Relaxed point defects in AgLi3In4S8 (P-4)

Each is one defect in a periodic cell, named by the atoms that it adds and removes. Nearby atoms may have rearranged, and its site needn't be the most stable one. Unless it was free, the lattice is the bulk crystal's, which may come from another functional.

S in place of one Li atom (Ag4In16Li11S33, charge +3), loosely relaxed in r2SCAN:
64
Lattice="-11.5143 0 0 0 -11.5143 0 -5.7572 -5.7572 11.2533" pbc="T T T"
Ag -5.74 -11.387 0.025
Ag -0.045 -5.679 0.004
In -2.838 -8.69 0.061
Ag -5.658 -5.766 0.104
In -2.841 -2.792 0.1
In -8.647 -2.708 0.068
S -7.27 -7.168 1.401
S -9.956 -4.289 1.402
S -9.994 -10.072 1.455
S -4.282 -10.055 1.523
S -1.459 -7.2 1.453
S -4.242 -4.263 1.497
S -7.176 -1.393 1.478
S -1.382 -1.374 1.486
In -11.471 -8.62 2.808
In -5.81 -8.587 2.838
Li -8.614 -5.742 2.847
In -11.442 -2.872 2.817
Li -8.62 -11.486 2.86
Li -2.89 -11.532 2.854
Li -2.851 -5.774 2.852
In -5.761 -2.881 2.891
S -13.006 -10.025 4.188
S -7.269 -10.025 4.244
S -10.015 -7.207 4.217
S -4.341 -7.157 4.2
S -12.91 -4.323 4.165
S -7.251 -4.294 4.243
S -10.035 -12.907 4.258
S -4.311 -12.933 4.253
In -11.751 -11.654 5.457
Li -2.943 -8.623 5.544
Li -2.909 -2.972 5.534
In -5.786 -11.463 5.576
Li -8.606 -8.53 5.637
In -11.438 -5.72 5.567
In -5.793 -5.747 5.61
Li -8.643 -14.378 5.662
S -13.019 -7.153 6.864
S -12.961 -13.13 6.975
S -7.234 -12.888 7.017
S -4.295 -10.057 6.987
S -7.172 -7.227 7.044
S -10.056 -4.302 7.02
S -4.348 -4.282 6.987
S -10.408 -10.186 7.288
In -14.547 -11.749 8.19
Li -11.454 -14.435 8.409
Li -5.784 -14.396 8.383
Li -5.714 -8.642 8.372
In -14.385 -5.692 8.353
In -8.585 -5.729 8.381
S -11.646 -9.077 8.507
In -8.498 -11.621 8.664
S -12.894 -10.25 9.712
S -15.753 -7.255 9.713
S -12.964 -15.766 9.755
S -7.185 -15.796 9.809
S -15.875 -12.977 9.811
S -7.216 -9.915 9.806
S -10.058 -13.048 9.858
S -10.009 -7.085 9.928
In -14.404 -14.401 11.213
Ag -17.19 -5.739 11.194

S in place of one Li atom (Ag4In16Li11S33, charge -1), loosely relaxed in r2SCAN:
64
Lattice="-11.5143 0 0 0 -11.5143 0 -5.7572 -5.7572 11.2533" pbc="T T T"
In -8.59 -8.607 0.008
In -8.676 -2.846 0.045
Ag -11.385 -5.812 0.132
S -4.269 -9.978 1.326
S -7.182 -7.151 1.421
S -4.254 -4.283 1.411
S -1.45 -1.43 1.437
S -10 -10.031 1.46
S -1.478 -7.194 1.471
S -7.251 -1.409 1.473
S -9.948 -4.31 1.57
Li -2.942 -11.484 2.656
In -11.486 -8.601 2.847
In -5.714 -8.613 2.802
Li -2.871 -5.732 2.816
In -11.52 -2.894 2.808
In -5.75 -2.873 2.793
Li -8.614 -11.443 2.888
Li -8.582 -5.824 2.937
S -4.248 -12.932 4.115
S -13.11 -10.06 4.053
S -10.117 -12.916 4.207
S -7.135 -10.027 4.18
S -4.268 -7.151 4.195
S -12.967 -4.319 4.207
S -7.179 -4.282 4.236
S -10.051 -7.244 4.279
In -11.873 -11.684 5.4
In -5.693 -11.474 5.508
Li -2.993 -2.952 5.52
Li -8.627 -14.337 5.641
Li -14.373 -8.611 5.594
In -11.478 -5.757 5.585
In -5.741 -5.764 5.625
S -9.2 -9.607 6.933
S -13.183 -13.116 6.97
S -7.04 -12.974 6.958
S -4.3 -10.035 6.986
S -12.951 -7.17 6.999
S -7.144 -7.205 6.991
S -10.069 -4.287 7.002
S -4.309 -4.297 7.006
S -10.986 -10.605 7.369
Li -11.452 -14.241 8.336
In -8.6 -5.784 8.344
Li -5.699 -14.407 8.384
In -14.425 -11.506 8.399
In -8.253 -11.357 8.381
Li -11.599 -8.568 8.441
Li -5.691 -8.549 8.384
In -14.342 -5.695 8.401
S -7.193 -15.776 9.731
S -9.85 -12.844 9.661
S -12.911 -15.71 9.757
S -15.815 -13.009 9.803
S -13.054 -10.014 9.847
S -15.771 -7.172 9.792
S -10.036 -7.225 9.786
S -6.941 -9.948 9.945
Ag -11.442 -11.528 11.123
Ag -5.749 -17.209 11.231
In -8.582 -14.32 11.166
In -8.586 -8.622 11.213
Ag -11.533 -5.76 11.211

S in place of one Li atom (Ag4In16Li11S33, charge +2, atomic moments summing to 0.7 μB), loosely relaxed in r2SCAN:
64
Lattice="-11.5143 0 0 0 -11.5143 0 -5.7572 -5.7572 11.2533" pbc="T T T"
Ag -5.748 -11.369 0.002
Ag -0.058 -5.698 0.019
In -8.611 -2.759 0.003
In -2.872 -2.764 0.046
In -2.82 -8.706 0.097
Ag -5.618 -5.85 0.173
S -9.942 -4.295 1.38
S -7.178 -1.412 1.433
S -10.015 -10.069 1.464
S -4.28 -10.062 1.547
S -7.283 -7.192 1.464
S -1.46 -7.2 1.495
S -4.233 -4.246 1.482
S -1.408 -1.372 1.456
Li -8.61 -11.487 2.832
In -11.468 -8.623 2.843
In -11.444 -2.862 2.756
Li -2.875 -11.529 2.863
In -5.799 -8.602 2.863
Li -2.861 -5.751 2.857
Li -8.63 -5.739 2.862
In -5.763 -2.874 2.861
S -12.905 -4.283 4.136
S -10.033 -12.917 4.218
S -4.324 -12.927 4.238
S -12.998 -10.033 4.221
S -10.031 -7.185 4.246
S -4.335 -7.153 4.216
S -7.243 -4.287 4.228
S -7.275 -10.034 4.261
In -11.725 -11.675 5.467
Li -2.921 -2.963 5.516
Li -8.637 -14.366 5.635
In -5.786 -11.473 5.589
Li -2.917 -8.592 5.58
Li -8.601 -8.511 5.644
In -11.465 -5.676 5.578
In -5.786 -5.728 5.614
S -13.044 -7.061 6.858
S -12.988 -13.137 6.964
S -7.23 -12.906 7.018
S -4.299 -10.059 6.989
S -10.045 -4.258 7.009
S -4.376 -4.234 6.988
S -7.171 -7.192 7.05
S -10.358 -10.304 7.282
In -14.534 -11.726 8.224
In -14.394 -5.646 8.34
Li -11.467 -14.421 8.408
Li -5.791 -14.369 8.388
Li -5.726 -8.636 8.374
In -8.583 -5.684 8.399
S -11.665 -9.219 8.462
In -8.504 -11.641 8.67
S -15.734 -7.256 9.692
S -7.157 -15.761 9.811
S -12.98 -15.731 9.767
S -15.884 -12.982 9.816
S -12.891 -10.35 9.756
S -7.219 -9.93 9.808
S -10.039 -13.089 9.879
S -10.02 -7.069 9.867
In -14.419 -14.389 11.246
Ag -17.175 -5.769 11.168

S in place of one Ag atom (Ag3In16Li12S33, charge +3), loosely relaxed in r2SCAN:
64
Lattice="-11.5143 0 0 0 -11.5143 0 -5.7572 -5.7572 11.2533" pbc="T T T"
In -2.942 -2.993 0.034
Ag -5.749 -0.01 0
In -2.943 -8.522 0.197
In -8.601 -2.943 0.214
S -10.097 -10.021 1.157
S -4.274 -10.088 1.48
S -7.269 -7.223 1.455
S -1.416 -7.125 1.459
S -4.352 -4.388 1.472
S -10.107 -4.323 1.508
S -1.623 -1.571 1.543
S -7.216 -1.416 1.494
Li -8.649 -11.575 2.858
Li -2.927 -11.542 2.887
In -5.784 -8.662 2.856
In -11.63 -8.602 2.914
Li -8.671 -5.779 2.854
Li -2.885 -5.732 2.889
In -11.57 -2.894 2.918
In -5.744 -2.892 2.879
S -10.07 -12.954 4.227
S -12.989 -10.122 4.224
S -7.266 -10.103 4.195
S -10.048 -7.274 4.229
S -4.304 -7.214 4.193
S -7.246 -4.337 4.204
S -4.319 -12.947 4.256
S -12.968 -4.361 4.318
In -5.762 -5.764 5.54
Li -14.373 -14.34 5.628
In -11.491 -11.516 5.641
In -5.795 -11.512 5.618
Li -8.629 -8.711 5.644
Li -2.905 -8.636 5.604
In -11.476 -5.8 5.648
Li -8.619 -2.888 5.609
S -4.376 -4.252 6.947
S -7.211 -12.983 7.023
S -4.368 -10.005 7.002
S -7.098 -7.287 6.985
S -12.981 -7.223 7.046
S -12.927 -12.948 7.051
S -10.109 -10.047 7.061
S -9.97 -4.38 7.056
In -14.304 -5.549 8.231
Li -11.429 -14.404 8.345
Li -5.678 -14.309 8.316
In -14.413 -11.454 8.326
In -8.648 -6.009 8.324
In -8.62 -11.497 8.386
Li -5.789 -8.666 8.437
Li -11.535 -8.624 8.445
S -12.865 -15.786 9.738
S -15.822 -12.953 9.712
S -9.991 -13.064 9.783
S -7.226 -10.02 9.785
S -13.072 -9.944 9.799
S -10.063 -7.266 9.839
S -6.891 -15.967 9.977
S -15.899 -6.86 9.973
In -14.238 -14.24 11.027
Ag -11.563 -11.539 11.143
S -17.165 -17.124 11.193
Ag -5.72 -11.47 11.153

S in place of one Ag atom (Ag3In16Li12S33, charge +1), loosely relaxed in r2SCAN:
64
Lattice="-11.5143 0 0 0 -11.5143 0 -5.7572 -5.7572 11.2533" pbc="T T T"
Ag -5.726 -0.043 0.017
In -2.897 -2.878 0.05
In -8.59 -2.969 0.275
S -9.771 -10.119 1.362
S -1.474 -7.301 1.369
S -1.475 -1.439 1.409
S -4.297 -10.067 1.485
S -7.217 -7.146 1.477
S -4.285 -4.328 1.498
S -10.107 -4.358 1.559
S -7.168 -1.467 1.559
Li -2.896 -11.594 2.804
In -11.591 -8.724 2.785
In -5.765 -8.63 2.844
Li -2.881 -5.841 2.799
Li -8.649 -5.784 2.9
In -11.652 -2.872 2.856
In -5.69 -2.912 2.949
Li -8.577 -11.672 2.987
S -10.088 -7.318 4.148
S -12.985 -10.158 4.188
S -7.246 -10.064 4.219
S -4.303 -7.213 4.24
S -13.057 -4.385 4.22
S -10.116 -13.02 4.257
S -4.293 -12.913 4.305
S -7.207 -4.345 4.273
In -11.558 -5.848 5.519
In -11.516 -11.533 5.639
Li -8.647 -8.663 5.64
Li -2.902 -8.681 5.59
In -5.761 -5.798 5.649
Li -14.401 -14.399 5.654
In -5.794 -11.469 5.653
Li -8.643 -2.912 5.657
S -10.14 -4.395 6.913
S -12.99 -12.936 7.044
S -7.216 -12.943 7.028
S -10.111 -10.053 7.019
S -12.978 -7.266 6.997
S -7.207 -7.247 7.038
S -4.34 -4.307 7.041
S -4.383 -9.974 7.061
Li -11.442 -14.357 8.3
In -14.238 -5.628 8.317
Li -5.805 -14.413 8.412
In -14.462 -11.475 8.388
In -8.657 -11.493 8.421
Li -11.548 -8.663 8.412
In -8.75 -5.832 8.37
Li -5.823 -8.567 8.51
S -7.405 -15.749 9.643
S -12.803 -15.754 9.752
S -15.822 -13.012 9.776
S -10.14 -12.931 9.785
S -7.233 -10.025 9.814
S -13.108 -9.93 9.794
S -10.116 -7.317 9.789
S -15.636 -6.937 10.069
S -16.578 -16.777 10.952
In -14.192 -14.259 11.109
In -8.752 -14.418 11.187
Ag -5.765 -11.51 11.218
Ag -11.574 -11.378 11.212

S in place of one Ag atom (Ag3In16Li12S33, charge +2, atomic moments summing to 0.7 μB), loosely relaxed in r2SCAN:
64
Lattice="-11.5143 0 0 0 -11.5143 0 -5.7572 -5.7572 11.2533" pbc="T T T"
In -2.893 -2.93 0.033
Ag -5.762 -0.009 0.001
In -2.927 -8.581 0.128
In -8.623 -2.93 0.121
S -10.083 -9.994 1.348
S -4.278 -10.09 1.484
S -7.236 -7.2 1.458
S -1.46 -7.157 1.465
S -10.071 -4.327 1.5
S -4.309 -4.337 1.475
S -1.513 -1.483 1.487
S -7.24 -1.439 1.479
Li -8.655 -11.57 2.862
Li -2.893 -11.545 2.867
In -11.618 -8.596 2.922
In -5.769 -8.648 2.854
Li -8.652 -5.779 2.86
Li -2.891 -5.743 2.884
In -11.538 -2.886 2.888
In -5.765 -2.888 2.869
S -10.069 -12.956 4.248
S -4.311 -12.954 4.242
S -12.995 -10.109 4.245
S -7.249 -10.092 4.201
S -10.05 -7.244 4.241
S -4.3 -7.212 4.222
S -7.24 -4.336 4.226
S -12.966 -4.342 4.28
Li -14.387 -14.376 5.632
In -11.511 -11.52 5.649
In -5.779 -11.51 5.609
Li -8.634 -8.689 5.644
Li -2.893 -8.638 5.628
In -11.484 -5.77 5.641
In -5.763 -5.766 5.582
Li -8.624 -2.885 5.626
S -12.942 -12.974 7.042
S -7.201 -12.971 7.016
S -10.101 -10.055 7.049
S -4.355 -10.03 7.01
S -7.148 -7.257 7.005
S -12.943 -7.225 7.03
S -4.351 -4.292 6.991
S -10.011 -4.342 7.056
Li -5.711 -14.339 8.337
In -14.341 -5.673 8.311
Li -11.482 -14.417 8.387
In -14.411 -11.49 8.354
In -8.63 -11.508 8.395
Li -5.802 -8.681 8.411
Li -11.522 -8.638 8.437
In -8.652 -5.912 8.371
S -15.828 -12.975 9.747
S -12.937 -15.797 9.778
S -7.125 -15.818 9.836
S -10.02 -13.049 9.782
S -13.029 -9.997 9.793
S -7.227 -10.032 9.793
S -10.064 -7.264 9.831
S -15.828 -7.139 9.829
S -17.025 -16.946 10.947
In -14.309 -14.289 11.139
Ag -11.516 -11.521 11.177
Ag -5.737 -11.489 11.197

S in place of one In atom (Ag4In15Li12S33, charge +3), loosely relaxed in r2SCAN:
64
Lattice="-11.5143 0 0 0 -11.5143 0 -5.7572 -5.7572 11.2533" pbc="T T T"
In -2.882 -8.639 0.001
In -8.63 -2.877 0.011
In -2.881 -2.877 0.026
S -9.907 -9.812 1.12
S -7.356 -7.457 1.127
S -4.254 -10.108 1.444
S -1.492 -7.168 1.429
S -10.025 -4.314 1.439
S -7.231 -1.443 1.436
S -4.298 -4.322 1.471
S -1.454 -1.439 1.468
Li -8.572 -11.542 2.815
Li -8.692 -5.741 2.82
In -11.495 -2.884 2.841
In -5.772 -2.878 2.843
Li -2.854 -11.539 2.861
In -5.698 -8.809 2.91
In -11.571 -8.46 2.91
Li -2.893 -5.747 2.855
S -4.314 -12.95 4.214
S -10.023 -12.932 4.186
S -12.892 -10.082 4.179
S -4.372 -7.189 4.182
S -12.956 -4.326 4.207
S -7.247 -4.345 4.185
S -7.262 -10.097 4.257
S -10.006 -7.178 4.263
Li -8.627 -14.394 5.634
In -5.774 -11.573 5.636
In -11.449 -11.523 5.614
Li -14.388 -8.638 5.622
In -11.499 -5.701 5.636
In -5.818 -5.749 5.616
Li -2.873 -2.881 5.567
Li -8.628 -8.639 5.7
S -12.926 -13.009 6.99
S -4.336 -4.265 6.988
S -7.164 -13.002 7.079
S -10.078 -10.069 7.052
S -4.332 -10.12 7.056
S -12.938 -7.153 7.06
S -7.187 -7.203 7.057
S -10.099 -4.269 7.068
In -14.233 -11.453 8.33
In -14.541 -5.814 8.338
Li -5.764 -14.458 8.437
Li -11.498 -14.338 8.436
In -8.64 -11.535 8.418
Li -5.768 -8.66 8.414
Li -11.492 -8.615 8.41
In -8.633 -5.738 8.415
S -7.205 -15.778 9.812
S -10.07 -13.008 9.816
S -7.209 -10.05 9.805
S -12.939 -10.011 9.806
S -15.84 -7.257 9.811
S -10.069 -7.213 9.81
S -13.176 -15.682 10.072
S -15.59 -13.1 10.082
S -14.393 -14.388 11.237
Ag -11.5 -11.493 11.236
Ag -5.743 -11.506 11.213
Ag -5.785 -5.779 11.226
Ag -11.533 -5.741 11.204

S in place of one In atom (Ag4In15Li12S33, charge +1), loosely relaxed in r2SCAN:
64
Lattice="-11.5143 0 0 0 -11.5143 0 -5.7572 -5.7572 11.2533" pbc="T T T"
S -8.549 -8.56 0.016
Ag -11.511 -11.472 0.08
Ag -0.046 -5.727 0.086
S -7.314 -7.278 1.215
S -4.295 -10.103 1.421
S -10.012 -4.263 1.449
S -7.224 -1.401 1.446
S -10.113 -10.016 1.524
S -1.523 -7.216 1.479
S -4.272 -4.309 1.477
S -1.487 -1.461 1.467
Li -8.664 -11.505 2.834
Li -2.884 -11.522 2.849
In -5.775 -8.74 2.815
Li -8.711 -5.763 2.814
In -5.775 -2.863 2.82
In -11.577 -8.632 2.902
Li -2.898 -5.765 2.87
In -11.516 -2.875 2.853
S -4.311 -12.956 4.221
S -10.058 -12.95 4.238
S -7.236 -10.094 4.248
S -10.062 -7.202 4.235
S -4.39 -7.213 4.175
S -7.233 -4.351 4.164
S -12.969 -4.329 4.225
S -13.03 -10.079 4.282
In -11.517 -11.508 5.608
In -5.758 -11.549 5.633
Li -8.645 -8.634 5.646
In -11.512 -5.756 5.623
In -5.8 -5.753 5.613
Li -8.596 -2.886 5.611
Li -2.89 -2.891 5.599
Li -2.96 -8.64 5.659
S -12.943 -12.995 7.008
S -10.073 -10.08 7.021
S -12.97 -7.213 6.996
S -7.18 -7.229 7.029
S -10.035 -4.319 6.985
S -4.338 -4.295 6.991
S -7.142 -13.008 7.072
S -4.343 -10.14 7.114
Li -11.416 -14.366 8.317
In -14.247 -11.481 8.412
In -8.622 -11.53 8.4
Li -11.495 -8.611 8.364
Li -5.742 -8.62 8.441
In -8.628 -5.769 8.405
In -14.382 -5.726 8.384
Li -5.727 -14.469 8.469
S -12.873 -15.729 9.639
S -7.217 -15.805 9.806
S -10.054 -13.003 9.782
S -7.187 -10.059 9.792
S -12.935 -9.964 9.808
S -10.05 -7.26 9.782
S -15.822 -7.178 9.788
S -15.526 -13.046 10.143
Ag -11.576 -5.724 11.098
In -8.643 -14.405 11.25
Ag -11.464 -11.469 11.211
In -14.4 -8.558 11.247
In -8.624 -8.652 11.251

S in place of one In atom (Ag4In15Li12S33, charge +2, atomic moments summing to 0.7 μB), loosely relaxed in r2SCAN:
64
Lattice="-11.5143 0 0 0 -11.5143 0 -5.7572 -5.7572 11.2533" pbc="T T T"
Ag -0.012 -5.76 0.016
In -8.641 -2.8 0.002
Ag -11.574 -11.438 0.172
S -7.264 -7.417 1.033
S -4.256 -10.121 1.4
S -10.011 -4.282 1.426
S -7.213 -1.406 1.446
S -1.451 -7.246 1.459
S -4.275 -4.328 1.471
S -1.508 -1.474 1.48
S -10.164 -10.252 1.706
In -5.724 -8.785 2.82
Li -8.723 -5.772 2.805
Li -2.863 -5.785 2.822
In -11.507 -2.901 2.842
In -5.765 -2.875 2.822
Li -8.579 -11.589 2.933
Li -2.873 -11.518 2.877
In -11.583 -8.665 2.945
S -4.382 -7.196 4.143
S -7.249 -4.354 4.149
S -4.31 -12.956 4.217
S -10.07 -7.198 4.241
S -12.982 -4.332 4.206
S -10.071 -12.982 4.253
S -13.062 -10.065 4.335
S -7.215 -10.08 4.255
In -11.513 -11.508 5.61
In -5.733 -11.535 5.639
Li -8.643 -8.623 5.644
In -5.808 -5.753 5.587
In -11.515 -5.729 5.614
Li -8.607 -2.906 5.638
Li -2.877 -2.878 5.585
Li -2.954 -8.583 5.692
S -12.938 -12.994 7.006
S -10.073 -10.072 7.014
S -7.181 -7.22 7.021
S -10.085 -4.301 7.035
S -4.352 -4.268 6.968
S -7.132 -12.998 7.056
S -4.349 -10.096 7.111
S -12.971 -7.136 7.063
Li -5.752 -14.466 8.439
Li -11.429 -14.301 8.361
In -8.604 -11.515 8.377
In -14.24 -11.444 8.373
Li -11.491 -8.598 8.367
In -8.633 -5.769 8.391
In -14.491 -5.726 8.389
Li -5.751 -8.598 8.452
S -7.196 -15.831 9.797
S -13.012 -15.584 9.814
S -10.008 -13.001 9.777
S -7.186 -10.047 9.794
S -12.941 -9.936 9.795
S -10.079 -7.223 9.792
S -15.858 -7.149 9.847
S -15.489 -13.067 10.028
S -14.265 -14.344 11.126
Ag -11.426 -11.431 11.126
Ag -11.6 -5.695 11.109
In -8.603 -14.405 11.244
In -8.655 -8.656 11.242

Li in place of one S atom (Ag4In16Li13S31, charge +3), loosely relaxed in r2SCAN:
64
Lattice="-11.5143 0 0 0 -11.5143 0 -5.7572 -5.7572 11.2533" pbc="T T T"
Ag -11.51 -11.484 0.056
In -2.79 -8.489 0.167
In -2.832 -2.938 0.194
S -7.171 -1.308 1.334
S -7.229 -7.209 1.428
S -4.213 -10.06 1.46
S -10.012 -10.03 1.481
S -1.359 -7.032 1.467
S -9.993 -4.25 1.451
S -4.309 -4.345 1.533
S -1.456 -1.438 1.515
In -5.771 -2.738 2.747
Li -8.61 -11.532 2.806
In -5.795 -8.665 2.774
In -11.466 -8.55 2.82
Li -8.618 -5.765 2.786
Li -2.849 -11.501 2.901
Li -2.807 -5.758 2.862
In -11.474 -2.88 2.876
S -7.194 -4.275 4.14
S -4.274 -12.974 4.229
S -10.004 -12.947 4.242
S -7.154 -10.136 4.206
S -12.925 -10.005 4.197
S -4.249 -7.28 4.191
S -12.97 -4.305 4.249
S -10.006 -7.133 4.26
Li -9.003 -9.072 5.151
In -5.331 -5.395 5.163
In -11.54 -11.525 5.538
Li -14.347 -14.359 5.646
In -5.723 -11.56 5.633
In -11.554 -5.773 5.626
Li -8.585 -2.888 5.635
Li -14.352 -8.671 5.654
S -7.15 -13.038 7.013
S -12.946 -12.919 6.975
S -10.046 -10.118 7.041
S -4.302 -10.076 6.995
S -12.942 -7.245 7.016
S -4.319 -4.293 7.03
S -10.143 -4.238 6.997
Li -11.604 -14.307 8.333
Li -8.616 -8.603 8.275
Li -5.817 -14.454 8.43
In -8.664 -11.722 8.393
In -14.389 -11.535 8.403
Li -11.639 -8.734 8.373
In -14.375 -5.8 8.383
Li -5.349 -9.055 8.81
In -9.367 -5.162 9.07
S -12.964 -15.767 9.715
S -15.825 -13.048 9.734
S -7.328 -10.025 9.726
S -10.018 -7.427 9.749
S -10.08 -13.09 9.838
S -13.002 -10.045 9.805
S -15.838 -7.186 9.804
S -7.284 -15.779 9.907
Ag -11.389 -17.161 11.092
Ag -17.131 -11.417 11.13
In -14.39 -14.39 11.235
Ag -11.504 -11.498 11.213
In -14.364 -8.574 11.248

Li in place of one S atom (Ag4In16Li13S31, charge -1), loosely relaxed in r2SCAN:
64
Lattice="-11.5143 0 0 0 -11.5143 0 -5.7572 -5.7572 11.2533" pbc="T T T"
In -2.846 -8.591 0.006
Ag -0.039 -5.927 0.02
In -2.81 -2.837 0.025
Ag -5.841 -5.767 0.052
Ag -10.994 -10.833 0.44
S -4.266 -10.098 1.413
S -7.338 -7.363 1.407
S -10.064 -4.302 1.432
S -7.253 -1.455 1.428
S -1.347 -1.352 1.378
S -4.254 -4.28 1.459
S -1.52 -7.273 1.563
In -11.601 -9.184 2.669
In -5.685 -8.608 2.746
Li -8.699 -11.609 2.789
Li -2.892 -11.582 2.834
Li -8.774 -8.595 2.785
Li -8.681 -5.775 2.807
In -11.518 -2.853 2.817
In -5.789 -2.893 2.813
Li -2.846 -5.751 2.862
S -7.261 -10.031 4.144
S -4.375 -12.953 4.234
S -10.141 -7.304 4.164
S -4.324 -7.177 4.22
S -12.933 -4.298 4.249
S -7.246 -4.345 4.191
S -10.095 -12.919 4.251
S -13.242 -10.172 4.389
Li -2.888 -14.392 5.64
In -11.623 -11.495 5.63
In -5.801 -11.48 5.625
In -11.453 -5.791 5.593
In -5.79 -5.758 5.614
Li -8.624 -2.862 5.585
Li -8.699 -8.585 5.701
Li -2.964 -8.621 5.665
S -12.965 -12.994 7.049
S -7.231 -12.944 7.007
S -10.112 -10.076 7.021
S -12.929 -7.262 6.954
S -9.967 -4.341 6.974
S -4.337 -4.329 6.996
S -4.405 -10.034 7.055
S -7.175 -7.219 7.051
Li -11.387 -14.365 8.283
Li -5.748 -14.365 8.417
In -14.447 -11.547 8.419
In -8.654 -11.484 8.437
Li -11.507 -8.626 8.414
In -14.339 -5.792 8.351
Li -5.743 -8.581 8.507
In -8.559 -5.729 8.479
S -12.784 -15.819 9.495
S -15.782 -13.039 9.783
S -10.074 -12.98 9.802
S -7.187 -10.056 9.829
S -13.004 -10.016 9.771
S -10.013 -7.242 9.795
S -7.115 -15.803 9.893
S -15.839 -7.076 9.886
In -14.567 -14.947 11.122
In -14.446 -8.624 11.212
Ag -11.592 -5.727 11.168

Li in place of one S atom (Ag4In16Li13S31, charge +2, atomic moments summing to 0.7 μB), relaxed in r2SCAN:
64
Lattice="-11.5143 0 0 0 -11.5143 0 -5.7572 -5.7572 11.2533" pbc="T T T"
Ag -0.035 -11.489 0.043
In -8.608 -2.836 0.003
In -2.742 -8.555 0.103
In -2.889 -2.945 0.158
S -7.241 -7.212 1.426
S -7.199 -1.34 1.375
S -10.014 -10.046 1.478
S -4.188 -10.029 1.514
S -1.381 -7.057 1.461
S -9.995 -4.265 1.466
S -1.476 -1.468 1.496
S -4.307 -4.375 1.557
In -5.766 -2.762 2.75
Li -8.617 -11.519 2.813
In -11.476 -8.567 2.803
In -5.778 -8.644 2.773
Li -8.618 -5.776 2.8
Li -2.839 -11.513 2.893
Li -2.817 -5.792 2.867
In -11.498 -2.888 2.87
S -7.195 -4.277 4.148
S -4.272 -12.981 4.231
S -10.024 -12.93 4.212
S -7.149 -10.123 4.197
S -12.933 -10.012 4.2
S -4.26 -7.269 4.225
S -10.028 -7.151 4.236
S -12.991 -4.32 4.235
Li -8.992 -9.054 5.151
In -5.32 -5.362 5.184
In -11.537 -11.519 5.542
Li -14.329 -14.36 5.647
Li -8.595 -14.373 5.602
In -5.717 -11.546 5.619
In -11.528 -5.745 5.63
Li -14.339 -8.658 5.654
S -10.06 -4.265 6.893
S -7.148 -13.02 6.988
S -12.918 -12.933 6.987
S -10.039 -10.109 7.023
S -4.278 -10.083 6.986
S -12.936 -7.233 7.012
S -4.298 -4.272 7.047
Li -11.532 -14.368 8.288
Li -8.644 -8.562 8.297
Li -5.802 -14.419 8.416
In -8.648 -11.699 8.389
In -14.369 -11.543 8.405
Li -11.627 -8.731 8.382
In -14.365 -5.797 8.401
Li -5.325 -9.066 8.806
In -9.531 -5.024 9.21
S -12.99 -15.752 9.724
S -15.834 -13.012 9.739
S -7.306 -10.015 9.709
S -7.199 -15.768 9.836
S -10.053 -13.073 9.824
S -12.994 -10.053 9.81
S -10.054 -7.495 9.767
S -15.827 -7.201 9.813
Ag -11.446 -17.159 11.195
In -14.415 -14.393 11.226
Ag -11.489 -11.517 11.212
Ag -17.166 -11.41 11.151

Li in place of one In atom (Ag4In15Li13S32, charge -2), relaxed in r2SCAN:
64
Lattice="-11.5143 0 0 0 -11.5143 0 -5.7572 -5.7572 11.2533" pbc="T T T"
Ag -11.415 -11.435 0.043
Li -8.629 -8.636 0.012
In -2.877 -8.635 0.014
Ag -5.837 -5.814 0.05
S -7.312 -7.234 1.449
S -1.476 -1.439 1.447
S -4.274 -10.056 1.479
S -9.945 -10.028 1.46
S -1.48 -7.211 1.477
S -10.038 -4.3 1.46
S -4.268 -4.306 1.46
S -7.232 -1.454 1.454
Li -8.675 -11.488 2.827
In -11.442 -8.699 2.763
In -5.829 -8.567 2.761
Li -8.597 -5.799 2.821
In -11.511 -2.87 2.83
In -5.761 -2.881 2.832
Li -2.87 -11.504 2.856
Li -2.881 -5.777 2.862
S -10.064 -12.956 4.249
S -4.296 -12.96 4.235
S -12.967 -10.056 4.228
S -7.193 -10.084 4.223
S -10.073 -7.189 4.228
S -4.305 -7.218 4.236
S -12.97 -4.311 4.232
S -7.209 -4.316 4.242
Li -8.629 -14.393 5.629
In -11.538 -11.502 5.622
In -5.745 -11.493 5.622
Li -14.39 -8.639 5.63
Li -8.631 -8.64 5.593
In -11.525 -5.779 5.621
In -5.739 -5.769 5.62
Li -14.388 -14.396 5.663
S -12.939 -12.955 7.024
S -7.188 -12.967 7.007
S -10.067 -10.059 7.013
S -4.295 -10.07 7.018
S -12.966 -7.212 7.019
S -7.2 -7.218 7.017
S -10.074 -4.309 7.003
S -4.328 -4.324 7.017
Li -11.54 -14.442 8.431
Li -5.706 -14.362 8.436
In -8.626 -11.522 8.411
Li -5.739 -8.65 8.394
Li -11.521 -8.634 8.397
In -8.641 -5.756 8.415
In -14.452 -11.592 8.488
In -14.328 -5.689 8.478
S -7.215 -15.796 9.791
S -13.014 -15.702 9.788
S -15.77 -13.085 9.803
S -10.054 -12.991 9.79
S -12.97 -10.028 9.771
S -7.204 -10.035 9.796
S -15.813 -7.244 9.767
S -10.069 -7.235 9.8
Ag -11.591 -17.169 11.182
Ag -17.202 -11.604 11.176
In -14.393 -8.637 11.236
In -8.633 -8.633 11.249
